Relaxed structures from a DFT study of Mo(PF2)(PF3)3 adsorbed on Mo(110)

They can include metastable forms and reference structures, such as a clean host or a free molecule. Learned potentials proposed many of the starting structures, and made any amorphous part.

A slab (F11Mo101P4), relaxed in rev-vdW-DF2 with the first 50 atoms held:
116
Lattice="13.6343 0 0 -4.5448 12.8545 0 0 0 25" pbc="T T F"
Mo 0 0 6
Mo 2.727 0 6
Mo 5.454 0 6
Mo 8.181 0 6
Mo 10.907 0 6
Mo -0.909 2.571 6
Mo 1.818 2.571 6
Mo 4.545 2.571 6
Mo 7.272 2.571 6
Mo 9.998 2.571 6
Mo -1.818 5.142 6
Mo 0.909 5.142 6
Mo 3.636 5.142 6
Mo 6.363 5.142 6
Mo 9.089 5.142 6
Mo -2.727 7.713 6
Mo 0 7.713 6
Mo 2.727 7.713 6
Mo 5.454 7.713 6
Mo 8.181 7.713 6
Mo -3.636 10.284 6
Mo -0.909 10.284 6
Mo 1.818 10.284 6
Mo 4.545 10.284 6
Mo 7.272 10.284 6
Mo 0.909 1.286 8.226
Mo 3.636 1.286 8.226
Mo 6.363 1.286 8.226
Mo 9.089 1.286 8.226
Mo 11.816 1.286 8.226
Mo 0 3.856 8.226
Mo 2.727 3.856 8.226
Mo 5.454 3.856 8.226
Mo 8.181 3.856 8.226
Mo 10.907 3.856 8.226
Mo -0.909 6.427 8.226
Mo 1.818 6.427 8.226
Mo 4.545 6.427 8.226
Mo 7.272 6.427 8.226
Mo 9.999 6.427 8.226
Mo -1.818 8.998 8.226
Mo 0.909 8.998 8.226
Mo 3.636 8.998 8.226
Mo 6.363 8.998 8.226
Mo 9.089 8.998 8.226
Mo -2.727 11.569 8.226
Mo 0 11.569 8.226
Mo 2.727 11.569 8.226
Mo 5.454 11.569 8.226
Mo 8.181 11.569 8.226
Mo 0.906 5.129 10.442
Mo 5.46 7.738 10.433
Mo 4.542 10.297 10.444
Mo 0.004 0 10.463
Mo 2.731 0.002 10.456
Mo 8.178 0.002 10.456
Mo 10.911 0.003 10.459
Mo 1.817 2.568 10.453
Mo 4.54 2.577 10.467
Mo 7.263 2.571 10.46
Mo 9.994 2.57 10.46
Mo 12.721 2.568 10.461
Mo -1.82 5.146 10.458
Mo 3.626 5.138 10.458
Mo 6.359 5.143 10.465
Mo 9.089 5.141 10.453
Mo -2.725 7.716 10.456
Mo 0.007 7.708 10.466
Mo 2.73 7.714 10.473
Mo 8.182 7.708 10.455
Mo -3.636 10.283 10.458
Mo -0.902 10.279 10.46
Mo 1.822 10.283 10.469
Mo 7.277 10.282 10.459
Mo 0.915 12.847 10.463
Mo 0.901 1.267 12.589
Mo 3.642 1.27 12.58
Mo 6.361 1.306 12.589
Mo 9.099 1.302 12.592
Mo 11.815 1.282 12.597
Mo -0.022 3.85 12.567
Mo 2.708 3.846 12.627
Mo 5.482 3.868 12.615
Mo 8.189 3.86 12.594
Mo 10.897 3.853 12.602
Mo -0.928 6.423 12.595
Mo 1.757 6.399 12.623
Mo 7.29 6.423 12.594
Mo 9.992 6.425 12.594
Mo -1.821 8.99 12.584
Mo 3.677 9.033 12.62
Mo 6.373 8.993 12.582
Mo 9.099 9.003 12.593
Mo -2.735 11.564 12.593
Mo -0.017 11.558 12.584
Mo 2.72 11.58 12.637
Mo 5.466 11.572 12.562
Mo 8.191 11.571 12.604
Mo 4.57 6.417 12.662
Mo 0.91 8.972 12.657
P 3.8 5.525 14.717
Mo 2.786 7.718 14.783
F 2.822 4.127 14.926
F 2.696 11.302 15.019
P 2.045 9.829 15.446
F 0.519 10.352 15.371
F 4.734 5.033 15.945
F -0.419 7.529 16.028
F 6.047 7.6 15.964
F 0.623 5.396 16.114
P 1.048 6.922 16.144
P 4.595 8.172 16.249
F 5.035 9.681 16.465
F 2.185 10.169 16.998
F 1.166 7.05 17.72
F 4.521 7.764 17.773

A slab (F11Mo101P4), relaxed in rev-vdW-DF2 with the first 50 atoms held:
116
Lattice="13.6343 0 0 -4.5448 12.8545 0 0 0 25" pbc="T T F"
Mo 0 0 6
Mo 2.727 0 6
Mo 5.454 0 6
Mo 8.181 0 6
Mo 10.907 0 6
Mo -0.909 2.571 6
Mo 1.818 2.571 6
Mo 4.545 2.571 6
Mo 7.272 2.571 6
Mo 9.998 2.571 6
Mo -1.818 5.142 6
Mo 0.909 5.142 6
Mo 3.636 5.142 6
Mo 6.363 5.142 6
Mo 9.089 5.142 6
Mo -2.727 7.713 6
Mo 0 7.713 6
Mo 2.727 7.713 6
Mo 5.454 7.713 6
Mo 8.181 7.713 6
Mo -3.636 10.284 6
Mo -0.909 10.284 6
Mo 1.818 10.284 6
Mo 4.545 10.284 6
Mo 7.272 10.284 6
Mo 0.909 1.286 8.226
Mo 3.636 1.286 8.226
Mo 6.363 1.286 8.226
Mo 9.089 1.286 8.226
Mo 11.816 1.286 8.226
Mo 0 3.856 8.226
Mo 2.727 3.856 8.226
Mo 5.454 3.856 8.226
Mo 8.181 3.856 8.226
Mo 10.907 3.856 8.226
Mo -0.909 6.427 8.226
Mo 1.818 6.427 8.226
Mo 4.545 6.427 8.226
Mo 7.272 6.427 8.226
Mo 9.999 6.427 8.226
Mo -1.818 8.998 8.226
Mo 0.909 8.998 8.226
Mo 3.636 8.998 8.226
Mo 6.363 8.998 8.226
Mo 9.089 8.998 8.226
Mo -2.727 11.569 8.226
Mo 0 11.569 8.226
Mo 2.727 11.569 8.226
Mo 5.454 11.569 8.226
Mo 8.181 11.569 8.226
Mo 9.997 2.555 10.429
Mo -1.807 5.157 10.441
Mo 3.629 12.836 10.448
Mo 2.725 0.002 10.456
Mo 5.449 0.002 10.458
Mo 13.631 0.003 10.46
Mo 1.816 2.569 10.457
Mo 4.544 2.574 10.457
Mo 7.275 2.568 10.459
Mo 12.715 2.571 10.467
Mo 0.914 5.136 10.455
Mo 3.637 5.141 10.458
Mo 6.367 5.14 10.456
Mo 9.1 5.144 10.464
Mo 0.002 7.714 10.467
Mo 2.731 7.714 10.463
Mo 5.457 7.712 10.458
Mo 8.183 7.709 10.455
Mo 10.9 7.719 10.461
Mo -0.913 10.284 10.464
Mo 1.812 10.281 10.466
Mo 4.546 10.283 10.456
Mo 7.266 10.288 10.461
Mo 9.994 10.282 10.456
Mo 6.359 12.853 10.459
Mo 0.905 1.29 12.593
Mo 3.629 1.284 12.595
Mo 6.344 1.304 12.586
Mo 9.089 1.271 12.624
Mo 11.818 1.295 12.649
Mo 8.162 3.829 12.63
Mo 0.023 3.85 12.592
Mo 2.733 3.856 12.598
Mo 5.453 3.86 12.595
Mo 10.934 3.89 12.647
Mo -0.886 6.437 12.569
Mo 1.83 6.428 12.596
Mo 4.537 6.422 12.596
Mo 7.262 6.417 12.582
Mo 9.975 6.428 12.613
Mo -1.825 9.006 12.592
Mo 0.907 9.001 12.6
Mo 3.632 8.981 12.583
Mo 6.364 8.985 12.579
Mo 9.088 9.003 12.588
Mo -2.726 11.573 12.597
Mo -0.017 11.567 12.591
Mo 2.72 11.579 12.579
Mo 5.465 11.571 12.632
Mo 8.191 11.581 12.579
P 10.485 4.693 14.843
Mo 9.873 2.392 14.892
F 5.465 11.682 15.003
F 9.474 5.915 15.285
F 3.184 12.415 15.315
P 9.205 0.219 15.434
F 11.667 5.244 15.788
F -0.546 2.728 16.011
F 7.236 4.136 16.143
P 11.724 1.944 16.232
F 12.35 0.481 16.251
P 8.388 3.118 16.545
F 4.775 12.706 16.983
F 7.461 2.099 17.327
F 11.664 2.138 17.803
F 8.919 3.923 17.798

A slab (F11Mo101P4), relaxed in rev-vdW-DF2 with the first 50 atoms held:
116
Lattice="13.6343 0 0 -4.5448 12.8545 0 0 0 25" pbc="T T F"
Mo 0 0 6
Mo 2.727 0 6
Mo 5.454 0 6
Mo 8.181 0 6
Mo 10.907 0 6
Mo -0.909 2.571 6
Mo 1.818 2.571 6
Mo 4.545 2.571 6
Mo 7.272 2.571 6
Mo 9.998 2.571 6
Mo -1.818 5.142 6
Mo 0.909 5.142 6
Mo 3.636 5.142 6
Mo 6.363 5.142 6
Mo 9.089 5.142 6
Mo -2.727 7.713 6
Mo 0 7.713 6
Mo 2.727 7.713 6
Mo 5.454 7.713 6
Mo 8.181 7.713 6
Mo -3.636 10.284 6
Mo -0.909 10.284 6
Mo 1.818 10.284 6
Mo 4.545 10.284 6
Mo 7.272 10.284 6
Mo 0.909 1.286 8.226
Mo 3.636 1.286 8.226
Mo 6.363 1.286 8.226
Mo 9.089 1.286 8.226
Mo 11.816 1.286 8.226
Mo 0 3.856 8.226
Mo 2.727 3.856 8.226
Mo 5.454 3.856 8.226
Mo 8.181 3.856 8.226
Mo 10.907 3.856 8.226
Mo -0.909 6.427 8.226
Mo 1.818 6.427 8.226
Mo 4.545 6.427 8.226
Mo 7.272 6.427 8.226
Mo 9.999 6.427 8.226
Mo -1.818 8.998 8.226
Mo 0.909 8.998 8.226
Mo 3.636 8.998 8.226
Mo 6.363 8.998 8.226
Mo 9.089 8.998 8.226
Mo -2.727 11.569 8.226
Mo 0 11.569 8.226
Mo 2.727 11.569 8.226
Mo 5.454 11.569 8.226
Mo 8.181 11.569 8.226
Mo 5.46 0.013 10.446
Mo -0.025 7.697 10.44
Mo 10.892 7.709 10.445
Mo 1.821 10.299 10.448
Mo 8.186 0.002 10.45
Mo -0.906 2.57 10.458
Mo 1.824 2.563 10.464
Mo 4.539 2.572 10.456
Mo 7.275 2.578 10.46
Mo 10.003 2.565 10.464
Mo -1.816 5.133 10.457
Mo 0.912 5.142 10.456
Mo 3.635 5.143 10.455
Mo 6.359 5.146 10.46
Mo 9.089 5.138 10.459
Mo 2.722 7.719 10.466
Mo 5.447 7.72 10.46
Mo 8.176 7.713 10.45
Mo -3.627 10.281 10.466
Mo -0.905 10.279 10.47
Mo 4.534 10.286 10.466
Mo 7.279 10.278 10.458
Mo -4.537 12.849 10.461
Mo -1.811 12.848 10.472
Mo 6.362 12.85 10.454
Mo 6.374 1.324 12.547
Mo 0.904 1.278 12.588
Mo 3.63 1.29 12.647
Mo 9.107 1.294 12.583
Mo 11.82 1.29 12.598
Mo 0 3.848 12.594
Mo 10.912 3.843 12.603
Mo 2.726 3.858 12.59
Mo 5.455 3.874 12.597
Mo 8.19 3.866 12.592
Mo -0.903 6.421 12.591
Mo 1.827 6.41 12.594
Mo 4.543 6.422 12.594
Mo 7.261 6.418 12.589
Mo 10.002 6.415 12.56
Mo -1.835 8.969 12.647
Mo 3.636 8.975 12.612
Mo 6.346 8.997 12.579
Mo 9.091 9.001 12.632
Mo 0.005 11.621 12.599
Mo 2.74 11.596 12.634
Mo 5.476 11.566 12.583
Mo 8.186 11.584 12.572
Mo 0.892 8.957 12.653
Mo -2.719 11.554 12.652
P 1.534 10.125 14.609
F 9.19 9.175 14.913
Mo -0.846 10.217 14.879
F 2.491 11.581 14.899
F 3.78 0.877 15.041
P -2.898 9.31 15.569
F 2.469 9.386 15.723
P -1.345 12.309 15.689
F -2.839 12.853 15.817
F 10.719 7.816 16.115
F 10.094 9.983 16.863
P -0.192 9.53 17.057
F 0.409 8.084 17.238
F -0.893 12.738 17.153
F 0.914 10.348 17.821
F -1.235 9.467 18.239

A slab (F11Mo101P4), relaxed in rev-vdW-DF2 with the first 50 atoms held:
116
Lattice="13.6343 0 0 -4.5448 12.8545 0 0 0 25" pbc="T T F"
Mo 0 0 6
Mo 2.727 0 6
Mo 5.454 0 6
Mo 8.181 0 6
Mo 10.907 0 6
Mo -0.909 2.571 6
Mo 1.818 2.571 6
Mo 4.545 2.571 6
Mo 7.272 2.571 6
Mo 9.998 2.571 6
Mo -1.818 5.142 6
Mo 0.909 5.142 6
Mo 3.636 5.142 6
Mo 6.363 5.142 6
Mo 9.089 5.142 6
Mo -2.727 7.713 6
Mo 0 7.713 6
Mo 2.727 7.713 6
Mo 5.454 7.713 6
Mo 8.181 7.713 6
Mo -3.636 10.284 6
Mo -0.909 10.284 6
Mo 1.818 10.284 6
Mo 4.545 10.284 6
Mo 7.272 10.284 6
Mo 0.909 1.286 8.226
Mo 3.636 1.286 8.226
Mo 6.363 1.286 8.226
Mo 9.089 1.286 8.226
Mo 11.816 1.286 8.226
Mo 0 3.856 8.226
Mo 2.727 3.856 8.226
Mo 5.454 3.856 8.226
Mo 8.181 3.856 8.226
Mo 10.907 3.856 8.226
Mo -0.909 6.427 8.226
Mo 1.818 6.427 8.226
Mo 4.545 6.427 8.226
Mo 7.272 6.427 8.226
Mo 9.999 6.427 8.226
Mo -1.818 8.998 8.226
Mo 0.909 8.998 8.226
Mo 3.636 8.998 8.226
Mo 6.363 8.998 8.226
Mo 9.089 8.998 8.226
Mo -2.727 11.569 8.226
Mo 0 11.569 8.226
Mo 2.727 11.569 8.226
Mo 5.454 11.569 8.226
Mo 8.181 11.569 8.226
Mo 1.806 2.569 10.436
Mo 3.649 5.156 10.441
Mo -1.827 12.84 10.436
Mo 8.181 0.002 10.458
Mo 10.91 0.002 10.455
Mo -0.906 2.574 10.456
Mo 4.552 2.602 10.452
Mo 7.265 2.576 10.474
Mo 10 2.568 10.459
Mo -1.816 5.143 10.46
Mo 0.908 5.142 10.456
Mo 6.372 5.145 10.466
Mo 9.091 5.14 10.466
Mo -2.726 7.712 10.461
Mo -0.007 7.717 10.461
Mo 2.724 7.707 10.452
Mo 5.455 7.715 10.463
Mo 8.179 7.71 10.47
Mo -0.916 10.281 10.466
Mo 1.82 10.278 10.452
Mo 4.548 10.282 10.455
Mo 7.271 10.285 10.461
Mo 9.998 10.274 10.462
Mo 0.918 12.849 10.454
Mo 9.086 12.848 10.464
Mo 3.679 1.268 12.511
Mo 6.392 1.24 12.628
Mo 0.887 1.286 12.646
Mo 9.109 1.283 12.589
Mo 11.815 1.287 12.599
Mo -0.004 3.838 12.611
Mo 2.67 3.853 12.632
Mo 8.186 3.86 12.596
Mo 10.907 3.854 12.594
Mo -0.908 6.42 12.58
Mo 1.812 6.43 12.595
Mo 4.536 6.419 12.58
Mo 7.274 6.426 12.597
Mo 10 6.42 12.595
Mo -1.809 9.03 12.645
Mo 0.93 9 12.579
Mo 3.644 8.996 12.594
Mo 6.357 8.997 12.597
Mo 9.092 9.004 12.581
Mo 2.732 11.55 12.584
Mo 0.022 11.553 12.625
Mo 5.451 11.566 12.595
Mo 8.171 11.576 12.594
Mo 5.431 3.832 12.656
Mo -2.738 11.593 12.66
Mo 2.839 0.164 14.736
P 3.238 2.704 14.664
F 4.899 3.206 14.938
F -1.484 9.414 15.046
F 6.174 0.834 15.24
P -2.143 10.853 15.549
F -3.601 10.247 15.755
P 4.872 0.093 15.89
F 0.278 2.13 16.008
F 2.82 3.369 16.086
F 1.07 11.574 16.183
P 1.161 0.834 16.269
F 9.037 12.712 16.562
F -1.679 10.596 17.053
F 5.076 0.726 17.326
F 1.529 1.154 17.773

A slab (F11Mo101P4), relaxed in rev-vdW-DF2 with the first 50 atoms held:
116
Lattice="13.6343 0 0 -4.5448 12.8545 0 0 0 25" pbc="T T F"
Mo 0 0 6
Mo 2.727 0 6
Mo 5.454 0 6
Mo 8.181 0 6
Mo 10.907 0 6
Mo -0.909 2.571 6
Mo 1.818 2.571 6
Mo 4.545 2.571 6
Mo 7.272 2.571 6
Mo 9.998 2.571 6
Mo -1.818 5.142 6
Mo 0.909 5.142 6
Mo 3.636 5.142 6
Mo 6.363 5.142 6
Mo 9.089 5.142 6
Mo -2.727 7.713 6
Mo 0 7.713 6
Mo 2.727 7.713 6
Mo 5.454 7.713 6
Mo 8.181 7.713 6
Mo -3.636 10.284 6
Mo -0.909 10.284 6
Mo 1.818 10.284 6
Mo 4.545 10.284 6
Mo 7.272 10.284 6
Mo 0.909 1.286 8.226
Mo 3.636 1.286 8.226
Mo 6.363 1.286 8.226
Mo 9.089 1.286 8.226
Mo 11.816 1.286 8.226
Mo 0 3.856 8.226
Mo 2.727 3.856 8.226
Mo 5.454 3.856 8.226
Mo 8.181 3.856 8.226
Mo 10.907 3.856 8.226
Mo -0.909 6.427 8.226
Mo 1.818 6.427 8.226
Mo 4.545 6.427 8.226
Mo 7.272 6.427 8.226
Mo 9.999 6.427 8.226
Mo -1.818 8.998 8.226
Mo 0.909 8.998 8.226
Mo 3.636 8.998 8.226
Mo 6.363 8.998 8.226
Mo 9.089 8.998 8.226
Mo -2.727 11.569 8.226
Mo 0 11.569 8.226
Mo 2.727 11.569 8.226
Mo 5.454 11.569 8.226
Mo 8.181 11.569 8.226
Mo 2.74 0.019 10.434
Mo 7.277 2.586 10.447
Mo -0.925 10.28 10.447
Mo 1.797 10.263 10.434
Mo 9.984 10.271 10.43
Mo 8.183 0.013 10.454
Mo 10.9 0.001 10.467
Mo -0.908 2.565 10.459
Mo 1.817 2.568 10.462
Mo 4.552 2.569 10.471
Mo 10.004 2.571 10.452
Mo -1.813 5.136 10.464
Mo 0.912 5.141 10.459
Mo 3.642 5.134 10.462
Mo 6.358 5.144 10.459
Mo 9.093 5.148 10.464
Mo -2.724 7.705 10.464
Mo 0.002 7.705 10.46
Mo 2.729 7.712 10.456
Mo 5.453 7.715 10.457
Mo 8.177 7.715 10.463
Mo 4.537 10.29 10.469
Mo 7.264 10.292 10.464
Mo -4.54 12.849 10.463
Mo 0.92 12.851 10.465
Mo 8.19 3.884 12.55
Mo 0.911 1.294 12.605
Mo 3.663 1.278 12.631
Mo 6.356 1.316 12.612
Mo 9.095 1.306 12.626
Mo 11.835 1.283 12.585
Mo 2.716 3.849 12.586
Mo 0.006 3.854 12.603
Mo 10.926 3.869 12.59
Mo -0.902 6.415 12.607
Mo 1.821 6.417 12.594
Mo 4.545 6.432 12.59
Mo 7.272 6.441 12.6
Mo 10.007 6.432 12.591
Mo -1.799 8.988 12.577
Mo 0.922 8.994 12.598
Mo 3.645 8.987 12.598
Mo 6.358 8.993 12.592
Mo 9.089 9.003 12.584
Mo -0.02 11.521 12.618
Mo 5.454 11.544 12.616
Mo 8.159 11.577 12.601
Mo 5.442 3.858 12.651
Mo 2.718 11.545 12.68
Mo -2.733 11.587 12.662
P 3.24 12.64 14.704
Mo 0.903 12.798 14.781
F 8.762 1.2 14.92
F 5.52 3.497 15.042
P -2.513 11.618 14.972
F -1.383 12.601 15.686
P 5.372 2.024 15.804
F -2.108 10.331 15.821
F 4.063 11.936 15.914
F -3.674 12.091 15.952
F 4.1 2.474 16.64
F 6.485 2.404 16.865
F 1.902 10.225 16.901
P 1.268 11.669 16.887
F -0.004 11.368 17.769
F 2.168 12.314 18.006
